Relaxed structures from a DFT study of interstitial H in amorphous In-Ga oxide (In:Ga = 1:2)

They can include metastable forms and reference structures, such as a clean host or a free molecule. Learned potentials proposed many of the starting structures, and made any amorphous part.

A periodic cell (Ga48HIn24O108, charge +1), relaxed in r2SCAN:
181
Lattice="13.1035 0 0 0 13.1035 0 0 0 13.1035" pbc="T T T"
O 3.274 9.938 0.005
O 3.243 12.838 0.031
In 9.532 9.884 0.216
Ga 4.509 6.101 0.319
O 0.689 8.312 0.411
O 0.812 11.277 0.819
O 6.424 6.439 0.89
O 8.72 8.056 0.918
Ga 3.266 1.282 1.034
O 5.976 3.483 1.148
O 6.055 9.403 1.099
O 10.641 0.734 1.154
O 8.547 2.755 1.17
In 7.737 4.764 1.311
O 3.649 7.729 1.255
In 6.886 1.543 1.525
Ga 11.675 5.2 1.512
O 11.448 10.17 1.453
Ga 0.432 3.066 1.574
Ga 4.264 9.467 1.56
O 11.642 3.275 1.685
Ga 7.036 7.964 1.73
O 9.145 11.287 1.716
O 9.727 5.367 1.873
O 1.671 1.803 1.991
Ga 10.112 2.366 2.023
O 4.176 5.321 2.005
Ga 0.412 7.8 2.205
H 11.985 9.742 2.179
O 0.42 4.784 2.265
In 10.964 12.109 2.34
O 11.892 6.891 2.358
O 6.869 12.834 2.505
O 4.131 0.938 2.574
Ga 5.158 3.87 2.798
In 1.313 11.107 2.822
O 3.257 10.153 2.914
Ga 3.544 6.765 3.01
Ga 8.113 11.706 3.144
O 1.7 6.924 3.213
In 9.868 6.934 3.179
O 0.074 9.368 3.192
O 7.734 7.622 3.419
O 12.681 12.39 3.362
O 6.799 4.848 3.477
O 4.881 8.126 3.536
O 6.359 2.293 3.607
Ga 2.751 1.567 3.719
O 3.652 3.286 3.742
O 9.542 2.353 3.788
O 2.079 12.695 3.918
In 5.555 0.336 4.043
Ga 0.585 5.516 4.006
O 9.677 12.341 4.147
O 7.45 10.384 4.228
O 10.075 8.678 4.28
Ga 4.274 9.62 4.517
In 6.165 6.615 4.578
In 7.775 3.323 4.75
O 4.194 5.963 4.67
O 4.896 11.448 4.729
Ga 0.335 0.134 4.832
O 1.221 1.836 4.768
O 12.377 4.175 4.862
Ga 8.32 8.893 4.93
In 12.04 8.959 4.939
O 9.931 5.753 5.072
O 12.775 6.854 5.075
Ga 3.556 4.351 5.25
O 3.949 0.937 5.338
In 10.096 1.093 5.337
O 1.743 4.703 5.305
O 7.079 12.884 5.45
Ga 0.625 3.255 5.718
O 2.796 9.868 5.665
O 11.623 10.902 5.704
In 3.025 12.057 5.688
Ga 6.459 11.094 5.784
Ga 9.894 11.367 5.808
O 12.083 0.973 5.925
O 7.552 7.497 5.993
O 5.639 9.338 5.957
Ga 11.401 5.119 6.094
O 7.375 4.813 6.346
O 0.978 12.279 6.312
O 8.593 2.179 6.388
Ga 8.723 6.092 6.42
O 8.815 10.028 6.442
O 4.672 3.62 6.484
Ga 4.548 1.814 6.838
Ga 0.394 7.183 6.791
O 12.845 8.878 6.865
O 9.487 12.774 6.908
Ga 7.642 0.385 7.158
O 2.171 7.486 7.217
O 5.17 6.528 7.271
O 10.594 4.006 7.392
Ga 2.712 9.295 7.383
In 12.896 10.955 7.411
O 0.455 2.881 7.507
O 12.578 5.766 7.503
Ga 5.874 8.302 7.451
O 3.662 11.995 7.635
O 5.997 1.147 7.739
Ga 12.697 1.275 7.71
O 6.814 11.448 7.661
Ga 6.272 5.048 7.842
Ga 3.422 6.349 7.938
O 9.718 6.406 7.875
O 2.576 4.742 8.046
O 3.187 1.669 8.125
Ga 9.542 2.591 8.092
Ga 8.349 10.262 8.279
O 4.261 8.963 8.379
O 11.072 1.507 8.508
O 1.53 10.202 8.488
O 7.2 8.819 8.589
Ga 2.625 0.018 8.741
O 0.695 0.127 8.803
O 8.404 1.202 8.802
In 0.588 4.554 8.86
O 5.695 3.794 8.989
In 5.167 11.402 9.039
Ga 10.501 5.028 9.059
O 9.838 9.207 9.092
O 11.696 11.427 9.073
In 3.686 3.36 9.236
O 7.139 6.046 9.197
In 8.729 7.48 9.383
In 10.233 13.031 9.506
O 9.178 3.765 9.584
O 8.795 11.516 9.585
In 6.594 1.917 9.685
O 3.707 6.605 9.749
O 12.013 4.147 10.034
O 3.494 12.26 10.141
O 0.708 6.33 10.204
Ga 1.189 9.774 10.199
Ga 10.998 10.085 10.162
Ga 4.181 8.428 10.292
O 10.32 6.343 10.426
O 6.306 12.796 10.451
O 2.159 4.03 10.581
O 5.218 9.986 10.585
Ga 0.385 0.011 10.687
O 4.658 2.151 10.724
O 12.628 9.082 10.688
Ga 2.374 5.921 10.867
O 2.42 8.676 10.981
O 1.762 1.123 11.062
Ga 7.9 12.104 11.111
O 11.794 0.395 11.169
In 6.514 5.966 11.155
In 12.148 6.972 11.292
O 1.002 11.338 11.289
Ga 8.834 3.573 11.421
O 7.904 7.704 11.377
O 9.116 0.332 11.453
O 7.142 2.919 11.473
In 4.535 0.216 11.556
O 5.135 7.585 11.759
Ga 1.936 2.714 11.886
Ga 11.97 3.793 11.851
O 10.853 10.774 11.893
O 10.409 2.805 12.094
O 5.051 4.855 12.066
In 6.452 9.211 12.056
O 7.864 10.68 12.239
O 8.443 5.228 12.334
Ga 10.54 0.934 12.417
Ga 5.309 3.013 12.418
Ga 9.284 6.96 12.451
O 10.764 8.064 12.467
O 2.712 6.328 12.576
O 0.342 3.062 12.757
O 11.862 5.398 12.761
In 12.617 10.016 12.785
Ga 2.228 11.418 12.771
Ga 2.463 8.175 12.883
O 3.363 2.757 13.038
O 5.565 1.196 13.084

A periodic cell (Ga48HIn24O108, charge +1), relaxed in HSE06:
181
Lattice="13.1035 0 0 0 13.1035 0 0 0 13.1035" pbc="T T T"
O 3.27 9.946 0.013
O 3.236 12.854 0.024
In 9.52 9.926 0.206
Ga 4.517 6.107 0.318
O 0.696 8.322 0.429
O 8.691 8.112 0.84
O 0.816 11.266 0.822
O 6.434 6.439 0.897
O 10.64 0.74 1.15
Ga 3.243 1.28 1.052
O 6.045 9.402 1.076
O 8.541 2.76 1.193
O 5.988 3.49 1.154
O 3.654 7.734 1.249
In 7.744 4.771 1.305
In 6.884 1.552 1.541
Ga 11.669 5.208 1.505
O 11.447 10.191 1.453
Ga 0.423 3.074 1.577
Ga 4.263 9.469 1.56
O 11.633 3.283 1.688
Ga 7.05 7.979 1.697
O 9.152 11.303 1.722
O 9.72 5.391 1.877
O 1.663 1.816 2.006
Ga 10.11 2.369 2.029
O 4.185 5.331 2
Ga 0.405 7.8 2.216
H 11.971 9.755 2.173
O 0.404 4.782 2.274
In 10.967 12.125 2.341
O 11.887 6.89 2.361
O 6.877 12.85 2.521
O 4.115 0.917 2.583
Ga 5.167 3.885 2.792
In 1.31 11.104 2.823
O 3.258 10.158 2.914
Ga 3.545 6.77 3.001
Ga 8.117 11.715 3.15
O 1.704 6.917 3.2
In 9.889 6.895 3.233
O 0.07 9.37 3.195
O 7.754 7.634 3.378
O 12.676 12.387 3.366
O 6.809 4.843 3.483
O 4.872 8.136 3.527
O 6.362 2.286 3.614
Ga 2.758 1.562 3.735
O 3.671 3.28 3.731
O 9.547 2.351 3.796
O 2.069 12.674 3.936
In 5.55 0.33 4.048
Ga 0.591 5.513 4.008
O 9.682 12.345 4.147
O 7.467 10.392 4.236
O 10.083 8.643 4.305
In 6.178 6.637 4.519
Ga 4.27 9.625 4.518
O 4.223 5.962 4.647
O 4.891 11.446 4.745
Ga 0.336 0.122 4.84
O 1.234 1.821 4.788
In 7.768 3.31 4.753
O 12.398 4.172 4.881
Ga 8.325 8.891 4.927
In 12.042 8.964 4.934
O 9.945 5.723 5.089
O 12.791 6.86 5.058
Ga 3.574 4.356 5.226
O 3.951 0.928 5.344
In 10.104 1.092 5.335
O 1.762 4.692 5.289
O 7.063 12.878 5.46
Ga 0.648 3.251 5.724
O 2.807 9.869 5.679
O 11.602 10.885 5.717
In 3.019 12.052 5.703
Ga 6.455 11.086 5.792
Ga 9.882 11.37 5.809
O 12.083 0.971 5.927
O 7.564 7.463 5.936
O 5.647 9.317 5.939
Ga 11.406 5.087 6.112
O 0.965 12.258 6.316
O 8.603 2.174 6.381
O 7.389 4.78 6.368
Ga 8.717 6.07 6.414
O 8.808 10.03 6.444
O 4.655 3.615 6.472
Ga 4.543 1.818 6.841
Ga 0.391 7.178 6.772
O 12.854 8.875 6.842
O 9.476 12.785 6.888
Ga 7.649 0.42 7.14
O 2.163 7.471 7.211
O 5.162 6.52 7.295
O 10.602 3.991 7.408
Ga 2.691 9.278 7.385
In 12.887 10.938 7.406
O 0.448 2.886 7.51
O 12.584 5.765 7.494
Ga 5.838 8.304 7.45
O 5.998 1.152 7.733
Ga 12.694 1.279 7.711
O 6.781 11.412 7.666
O 3.643 12.007 7.651
Ga 6.272 5.047 7.846
O 9.705 6.387 7.869
Ga 3.415 6.35 7.955
O 3.195 1.679 8.137
Ga 9.546 2.579 8.103
O 2.565 4.748 8.079
Ga 8.328 10.251 8.278
O 4.236 8.937 8.373
O 11.066 1.48 8.507
O 7.206 8.78 8.549
O 1.51 10.179 8.49
Ga 2.623 0.037 8.755
O 0.697 0.143 8.81
O 8.393 1.212 8.797
In 0.582 4.562 8.862
O 5.674 3.779 8.964
In 5.161 11.438 9.047
Ga 10.499 5.021 9.061
O 9.812 9.206 9.119
O 11.687 11.406 9.063
In 3.678 3.362 9.248
O 7.143 6.016 9.213
In 8.724 7.465 9.364
In 10.238 13.012 9.511
O 9.192 3.758 9.589
O 8.777 11.528 9.56
In 6.588 1.927 9.677
O 3.687 6.614 9.76
O 12.021 4.147 10.037
O 3.513 12.299 10.149
O 0.696 6.319 10.225
Ga 1.189 9.782 10.21
Ga 11.007 10.064 10.162
Ga 4.175 8.432 10.292
O 10.326 6.345 10.407
O 6.298 12.812 10.455
O 2.169 4.033 10.599
O 5.231 9.981 10.551
Ga 0.387 0.018 10.691
O 4.667 2.164 10.732
O 12.635 9.083 10.7
Ga 2.366 5.92 10.875
O 2.424 8.693 10.991
O 1.748 1.14 11.064
Ga 7.895 12.115 11.09
O 11.796 0.383 11.174
In 6.516 5.983 11.16
In 12.136 6.961 11.289
O 7.896 7.707 11.346
O 1.013 11.348 11.291
O 9.136 0.313 11.439
Ga 8.835 3.588 11.418
O 7.15 2.925 11.457
In 4.542 0.243 11.572
O 5.147 7.597 11.748
Ga 1.941 2.719 11.897
Ga 11.973 3.791 11.852
O 10.861 10.752 11.893
In 6.455 9.223 12.036
O 10.407 2.808 12.09
O 5.075 4.863 12.079
O 7.856 10.693 12.219
O 8.451 5.243 12.333
Ga 10.542 0.94 12.41
Ga 5.327 3.017 12.421
Ga 9.272 6.989 12.432
O 10.775 8.049 12.459
O 2.725 6.343 12.573
O 0.345 3.066 12.764
O 11.87 5.392 12.759
In 12.614 10.003 12.797
Ga 2.229 11.424 12.778
Ga 2.463 8.182 12.889
O 3.37 2.738 13.043
O 5.599 1.205 13.083

A periodic cell (Ga48In24O108), relaxed in r2SCAN:
180
Lattice="13.1035 0 0 0 13.1035 0 0 0 13.1035" pbc="T T T"
O 3.258 12.839 0.034
In 9.57 9.939 0.248
Ga 4.525 6.123 0.308
O 0.691 8.335 0.423
O 0.811 11.316 0.826
O 6.44 6.448 0.882
O 8.71 8.091 0.914
Ga 3.244 1.279 1.04
O 10.669 0.697 1.149
O 5.985 3.489 1.148
O 6.049 9.413 1.08
O 8.556 2.751 1.179
O 3.656 7.746 1.249
In 7.752 4.765 1.302
O 11.363 10.121 1.411
In 6.891 1.546 1.54
Ga 11.688 5.209 1.497
Ga 4.263 9.491 1.548
Ga 0.411 3.051 1.569
O 11.626 3.275 1.673
Ga 7.03 7.985 1.721
O 9.073 11.362 1.707
O 9.733 5.424 1.82
O 1.66 1.797 1.99
Ga 10.126 2.313 2.008
O 4.188 5.34 1.996
O 0.415 4.766 2.249
Ga 0.371 7.903 2.228
In 11 11.97 2.307
O 11.91 6.89 2.377
O 6.842 12.852 2.532
O 4.134 0.962 2.572
Ga 5.161 3.885 2.794
In 1.295 11.126 2.831
O 3.286 10.199 2.907
Ga 3.522 6.777 2.997
In 9.879 6.985 3.138
O 1.679 6.92 3.177
Ga 8.111 11.742 3.171
O 0.252 9.373 3.336
O 7.729 7.646 3.407
O 12.674 12.423 3.363
O 6.808 4.864 3.464
O 4.869 8.136 3.533
O 6.356 2.314 3.618
Ga 2.748 1.576 3.72
O 3.648 3.301 3.734
O 9.546 2.34 3.773
O 2.086 12.714 3.922
Ga 0.573 5.536 3.975
In 5.545 0.357 4.061
O 7.439 10.401 4.236
O 9.691 12.325 4.155
O 10.069 8.68 4.307
Ga 4.268 9.64 4.51
In 6.154 6.632 4.551
In 7.799 3.336 4.734
O 4.186 5.972 4.657
O 4.891 11.469 4.749
Ga 0.331 0.151 4.825
O 1.219 1.854 4.762
O 12.368 4.18 4.838
Ga 8.309 8.905 4.926
In 12.05 9 4.906
O 9.908 5.741 5.022
O 12.735 6.836 5.084
Ga 3.543 4.364 5.241
O 3.942 0.958 5.347
In 10.106 1.077 5.314
O 1.732 4.721 5.293
O 7.083 12.895 5.453
Ga 0.611 3.272 5.705
O 2.802 9.882 5.676
O 11.623 10.92 5.715
In 3.018 12.07 5.696
Ga 6.454 11.102 5.79
Ga 9.892 11.367 5.815
O 12.087 0.996 5.921
O 7.535 7.5 5.976
O 5.631 9.341 5.952
Ga 11.402 5.159 6.053
O 7.376 4.809 6.332
O 0.975 12.304 6.315
O 8.607 2.178 6.372
Ga 8.716 6.099 6.378
O 8.806 10.031 6.445
O 4.667 3.639 6.475
Ga 4.55 1.835 6.844
Ga 0.379 7.191 6.784
O 12.85 8.889 6.846
O 9.49 12.781 6.909
Ga 7.658 0.411 7.147
O 2.162 7.484 7.213
O 5.168 6.529 7.269
O 10.614 4.006 7.352
Ga 5.874 8.304 7.444
Ga 2.706 9.292 7.386
In 12.909 10.957 7.405
O 0.468 2.886 7.495
O 12.571 5.769 7.507
O 3.661 12.016 7.642
O 6.005 1.161 7.731
Ga 12.707 1.281 7.704
O 6.8 11.437 7.66
Ga 6.274 5.049 7.825
O 9.724 6.413 7.819
Ga 3.421 6.357 7.938
O 2.584 4.744 8.046
O 3.197 1.686 8.137
Ga 9.561 2.594 8.073
Ga 8.345 10.256 8.28
O 4.257 8.954 8.379
O 11.08 1.504 8.5
O 1.532 10.199 8.498
O 7.205 8.803 8.585
Ga 2.633 0.037 8.757
O 0.705 0.141 8.805
O 8.413 1.218 8.793
In 0.6 4.556 8.851
O 5.701 3.796 8.976
Ga 10.542 5.027 9.004
In 5.17 11.411 9.041
O 9.838 9.209 9.077
O 11.701 11.425 9.052
O 7.155 6.036 9.18
In 3.697 3.374 9.25
In 8.758 7.462 9.366
In 10.248 13.023 9.504
O 9.207 3.775 9.557
O 8.782 11.533 9.558
In 6.607 1.919 9.683
O 3.712 6.604 9.749
O 12.037 4.109 10.015
Ga 11.018 10.069 10.145
O 3.512 12.274 10.147
O 0.713 6.324 10.199
Ga 1.183 9.778 10.217
O 10.37 6.331 10.344
Ga 4.183 8.43 10.296
O 6.317 12.801 10.45
O 2.174 4.036 10.592
O 5.226 9.985 10.581
Ga 0.394 0.013 10.688
O 4.675 2.157 10.727
O 12.633 9.076 10.691
Ga 2.374 5.93 10.87
O 2.423 8.673 10.982
O 1.778 1.126 11.055
In 6.528 5.957 11.137
Ga 7.916 12.099 11.106
O 11.805 0.416 11.156
In 12.146 6.972 11.28
O 1.016 11.355 11.281
O 9.127 0.334 11.439
Ga 8.86 3.588 11.393
O 7.91 7.69 11.358
O 7.16 2.951 11.45
In 4.554 0.22 11.567
Ga 11.981 3.78 11.834
O 5.149 7.582 11.754
O 10.845 10.794 11.828
Ga 1.946 2.714 11.888
In 6.476 9.207 12.042
O 10.414 2.8 12.084
O 5.061 4.858 12.064
O 7.883 10.673 12.226
O 8.458 5.237 12.319
Ga 10.551 0.918 12.42
Ga 5.328 3.017 12.418
O 10.752 8.034 12.433
Ga 9.256 6.985 12.498
O 2.721 6.338 12.576
O 11.891 5.386 12.745
O 0.345 3.04 12.751
Ga 2.217 11.428 12.775
Ga 2.451 8.184 12.893
In 12.562 10.028 12.86
O 3.377 2.746 13.038
O 5.614 1.202 13.066
O 3.267 9.95 13.101

A periodic cell (Ga48HIn24O108, charge -1), relaxed in r2SCAN:
181
Lattice="13.1035 0 0 0 13.1035 0 0 0 13.1035" pbc="T T T"
O 3.175 9.941 0.017
O 3.086 12.811 0.034
O 5.411 1.15 0.066
Ga 4.558 6.114 0.273
In 9.343 10.369 0.262
O 0.728 8.186 0.456
O 6.47 6.507 0.823
O 8.589 8.409 0.75
O 0.605 11.088 0.809
Ga 3.333 1.25 1.037
O 5.99 9.469 1.007
O 10.775 0.739 1.051
O 8.581 2.807 1.108
O 6.022 3.478 1.111
O 3.655 7.723 1.226
In 7.784 4.834 1.264
O 9.703 5.934 1.297
Ga 11.661 5.295 1.437
In 6.924 1.57 1.502
Ga 4.232 9.481 1.507
O 10.997 9.769 1.528
Ga 0.358 3.046 1.619
O 11.552 3.409 1.633
Ga 6.967 8.067 1.683
O 9.189 11.726 1.795
Ga 10.155 2.29 1.918
O 1.68 1.854 2.033
O 4.287 5.319 1.964
In 10.125 7.91 2.222
O 0.406 4.746 2.319
O 11.983 6.902 2.314
Ga 0.55 7.703 2.26
In 11.116 12.215 2.499
O 6.845 12.888 2.524
O 4.046 0.844 2.64
Ga 5.269 3.881 2.8
In 1.3 10.921 2.785
O 3.292 10.177 2.896
Ga 3.619 6.723 2.983
H 12.503 11.349 3.116
O 1.801 6.774 3.247
O 7.76 7.756 3.287
O 0.333 9.174 3.339
Ga 8.144 11.877 3.296
O 6.931 4.893 3.374
O 4.905 8.127 3.457
O 9.519 2.34 3.645
O 6.421 2.365 3.629
O 11.984 0.665 3.696
Ga 2.726 1.66 3.693
O 3.721 3.307 3.715
O 1.769 12.626 3.841
In 5.572 0.4 4.063
Ga 0.604 5.417 4.058
O 10.128 8.605 4.198
O 7.5 10.401 4.21
O 9.674 12.359 4.3
In 6.283 6.664 4.445
Ga 4.292 9.59 4.492
O 4.342 5.929 4.618
In 8.021 3.438 4.696
O 4.893 11.429 4.716
Ga 8.399 8.857 4.838
Ga 0.266 0.271 4.903
In 12.053 8.931 4.871
O 1.383 1.831 4.956
O 12.469 4.034 4.969
O 12.769 6.766 5.039
In 10.432 1.182 5.11
O 9.779 5.157 5.137
Ga 3.626 4.364 5.228
O 3.935 0.895 5.31
O 1.816 4.691 5.364
O 7.118 12.839 5.413
O 2.799 9.827 5.622
In 2.957 12.032 5.561
O 11.652 10.908 5.652
Ga 6.457 11.042 5.747
Ga 0.743 3.236 5.896
O 7.657 7.425 5.88
O 5.662 9.229 5.867
Ga 9.923 11.377 5.893
Ga 11.362 4.941 6.118
O 12.168 1.033 6.243
O 8.825 2.098 6.302
O 0.973 12.251 6.286
O 7.316 4.732 6.355
Ga 8.717 5.974 6.372
O 8.871 9.958 6.415
O 4.622 3.598 6.525
Ga 0.372 7.139 6.739
Ga 4.551 1.78 6.801
O 12.827 8.838 6.809
Ga 7.787 0.517 7.006
O 9.512 12.679 7.099
O 2.154 7.468 7.191
O 5.149 6.501 7.276
Ga 5.832 8.273 7.42
Ga 2.681 9.291 7.356
In 12.898 10.925 7.374
O 10.758 3.863 7.528
O 12.575 5.727 7.48
O 3.613 11.908 7.534
O 6.071 1.16 7.605
O 6.729 11.255 7.608
O 0.582 2.873 7.69
Ga 6.227 4.997 7.826
O 9.724 6.291 7.829
Ga 3.407 6.35 7.936
Ga 12.705 1.34 7.957
O 3.237 1.589 8.117
Ga 9.611 2.513 8.131
O 2.577 4.747 8.099
Ga 8.306 10.18 8.228
O 4.243 8.962 8.344
O 7.206 8.695 8.532
O 1.489 10.14 8.493
Ga 2.605 13.032 8.64
O 0.716 0.074 8.839
O 8.377 1.206 8.765
O 11.087 1.495 8.774
In 0.583 4.602 8.899
O 5.647 3.764 9.007
O 11.665 11.322 9.03
In 5.134 11.358 8.973
Ga 10.501 4.953 9.087
O 9.822 9.153 9.086
In 3.631 3.301 9.231
O 7.146 5.979 9.164
In 8.753 7.398 9.34
In 10.165 12.868 9.347
In 6.541 1.877 9.623
O 9.149 3.721 9.585
O 8.663 11.42 9.572
O 3.738 6.611 9.738
O 12.042 4.154 10.093
O 3.495 12.22 10.053
O 0.781 6.356 10.161
Ga 1.154 9.757 10.235
Ga 11.017 9.99 10.162
Ga 4.191 8.425 10.278
O 10.339 6.304 10.393
O 6.204 12.854 10.388
O 5.263 9.954 10.541
O 2.156 4.019 10.626
O 4.616 2.138 10.74
O 12.617 9.016 10.724
Ga 0.469 13.089 10.729
Ga 2.427 5.896 10.853
O 1.839 1.142 11.044
O 2.433 8.662 10.969
Ga 7.801 12.182 11.016
In 6.541 5.941 11.119
O 11.878 0.296 11.181
In 12.183 6.855 11.238
O 1.068 11.35 11.227
O 9.163 0.253 11.363
Ga 8.785 3.475 11.406
O 7.975 7.667 11.364
In 4.39 0.206 11.534
O 7.123 2.732 11.486
O 5.171 7.572 11.733
Ga 1.935 2.705 11.936
Ga 11.978 3.699 11.88
O 10.799 10.662 11.879
O 5.075 4.833 12.044
In 6.529 9.179 11.997
O 10.397 2.748 12.053
O 8.352 5.154 12.212
Ga 10.597 0.865 12.323
O 7.654 10.883 12.275
Ga 5.294 2.985 12.411
Ga 9.311 6.896 12.531
O 2.753 6.307 12.558
O 10.904 7.849 12.566
O 12.062 5.322 12.726
O 0.315 2.915 12.801
Ga 2.049 11.367 12.82
Ga 2.457 8.151 12.858
In 12.306 9.625 13.02
O 3.355 2.771 13.085

A periodic cell (Ga48HIn24O108, charge -1), relaxed in HSE06:
181
Lattice="13.1035 0 0 0 13.1035 0 0 0 13.1035" pbc="T T T"
O 3.192 9.931 0.017
O 3.107 12.806 0.046
O 5.464 1.161 0.05
Ga 4.553 6.104 0.28
In 9.357 10.352 0.267
O 0.74 8.19 0.47
O 8.6 8.394 0.741
O 6.472 6.501 0.819
O 0.632 11.061 0.803
O 5.989 9.46 0.985
O 10.709 0.752 1.056
Ga 3.284 1.243 1.059
O 8.565 2.828 1.131
O 6.028 3.489 1.12
O 3.662 7.713 1.219
In 7.784 4.841 1.265
O 9.699 5.935 1.313
Ga 11.66 5.297 1.421
In 6.919 1.585 1.514
Ga 4.238 9.466 1.51
O 10.988 9.698 1.503
Ga 0.364 3.061 1.609
O 11.558 3.412 1.625
Ga 6.974 8.068 1.652
O 9.204 11.673 1.824
Ga 10.145 2.321 1.918
O 1.671 1.861 2.05
O 4.29 5.324 1.971
In 10.125 7.891 2.232
O 0.402 4.745 2.324
O 11.984 6.893 2.304
Ga 0.541 7.705 2.269
In 11.097 12.273 2.506
O 6.862 12.911 2.539
O 4.025 0.836 2.649
Ga 5.279 3.891 2.802
In 1.299 10.905 2.775
O 3.287 10.168 2.887
Ga 3.613 6.724 2.981
H 12.443 11.315 3.016
O 1.799 6.774 3.24
O 7.739 7.785 3.269
O 0.319 9.18 3.344
Ga 8.144 11.878 3.302
O 6.934 4.899 3.38
O 4.881 8.132 3.452
O 6.42 2.368 3.633
O 11.984 0.668 3.717
Ga 2.737 1.681 3.712
O 9.533 2.374 3.653
O 3.733 3.311 3.711
O 1.732 12.574 3.869
In 5.561 0.397 4.06
Ga 0.605 5.415 4.058
O 10.124 8.587 4.198
O 7.509 10.417 4.235
O 9.657 12.396 4.313
In 6.278 6.687 4.412
Ga 4.273 9.593 4.493
O 4.354 5.931 4.611
In 8.015 3.442 4.698
O 4.873 11.427 4.722
Ga 8.398 8.86 4.839
Ga 0.26 0.258 4.923
In 12.038 8.938 4.865
O 1.385 1.814 4.963
O 12.48 4.034 4.976
O 12.779 6.77 5.026
In 10.44 1.21 5.103
O 9.787 5.149 5.143
Ga 3.634 4.371 5.221
O 3.932 0.886 5.312
O 1.823 4.674 5.347
O 7.082 12.843 5.427
O 2.796 9.834 5.638
In 2.94 12.03 5.583
O 11.631 10.903 5.656
Ga 6.433 11.041 5.748
O 7.661 7.407 5.837
Ga 0.75 3.229 5.894
O 5.651 9.211 5.851
Ga 9.906 11.385 5.888
Ga 11.361 4.924 6.117
O 12.154 1.03 6.255
O 8.831 2.098 6.293
O 0.956 12.247 6.317
O 7.33 4.717 6.376
Ga 8.714 5.97 6.358
O 8.882 9.951 6.418
O 4.606 3.581 6.508
Ga 0.361 7.137 6.725
Ga 4.545 1.776 6.805
O 12.817 8.835 6.788
Ga 7.775 0.55 6.987
O 9.473 12.671 7.1
O 2.14 7.454 7.186
O 5.15 6.494 7.298
Ga 5.806 8.281 7.418
Ga 2.659 9.274 7.359
In 12.879 10.906 7.372
O 10.767 3.847 7.525
O 12.571 5.724 7.47
O 3.604 11.93 7.549
O 6.06 1.149 7.615
O 6.688 11.196 7.604
O 0.568 2.877 7.684
Ga 6.25 5.011 7.847
O 9.71 6.282 7.817
Ga 3.405 6.355 7.945
Ga 12.701 1.339 7.968
O 3.241 1.606 8.127
Ga 9.621 2.508 8.142
O 2.574 4.753 8.114
Ga 8.287 10.151 8.221
O 4.217 8.929 8.336
O 7.214 8.65 8.498
O 1.463 10.118 8.491
O 8.364 1.225 8.749
Ga 2.61 13.056 8.658
O 11.079 1.461 8.783
O 0.73 0.11 8.87
In 0.584 4.605 8.888
O 5.645 3.746 8.973
O 11.64 11.32 9.02
In 5.142 11.404 8.984
Ga 10.515 4.95 9.066
O 9.804 9.151 9.117
In 3.641 3.311 9.231
O 7.158 5.957 9.204
In 8.76 7.382 9.34
In 10.111 12.84 9.275
O 8.617 11.412 9.548
In 6.541 1.885 9.625
O 9.173 3.723 9.581
O 3.723 6.617 9.743
O 12.059 4.138 10.082
O 3.527 12.261 10.06
O 0.77 6.34 10.17
Ga 1.156 9.764 10.243
Ga 11.02 9.986 10.171
O 10.363 6.299 10.347
Ga 4.187 8.427 10.273
O 6.215 12.87 10.408
O 5.273 9.951 10.501
O 2.179 4.022 10.628
O 4.634 2.161 10.745
O 12.623 9.022 10.728
Ga 0.511 0.006 10.759
Ga 2.421 5.897 10.852
O 2.436 8.669 10.974
Ga 7.81 12.18 11.018
O 1.891 1.148 11.072
In 6.551 5.968 11.149
In 12.172 6.843 11.222
O 1.11 11.36 11.223
O 9.214 0.214 11.319
O 11.969 0.356 11.284
Ga 8.797 3.505 11.395
O 7.976 7.679 11.361
In 4.392 0.245 11.55
O 7.142 2.755 11.467
O 5.184 7.59 11.715
Ga 1.96 2.72 11.94
Ga 11.986 3.691 11.87
O 10.811 10.644 11.891
In 6.524 9.199 11.971
O 10.394 2.758 12.055
O 5.098 4.839 12.057
O 8.367 5.175 12.218
Ga 10.601 0.874 12.313
O 7.68 10.872 12.27
Ga 5.319 2.988 12.416
O 10.903 7.831 12.529
O 2.764 6.313 12.55
Ga 9.297 6.92 12.551
O 12.053 5.315 12.713
O 0.34 2.945 12.799
Ga 2.074 11.358 12.822
Ga 2.461 8.15 12.86
In 12.309 9.604 13.027
O 3.371 2.747 13.099
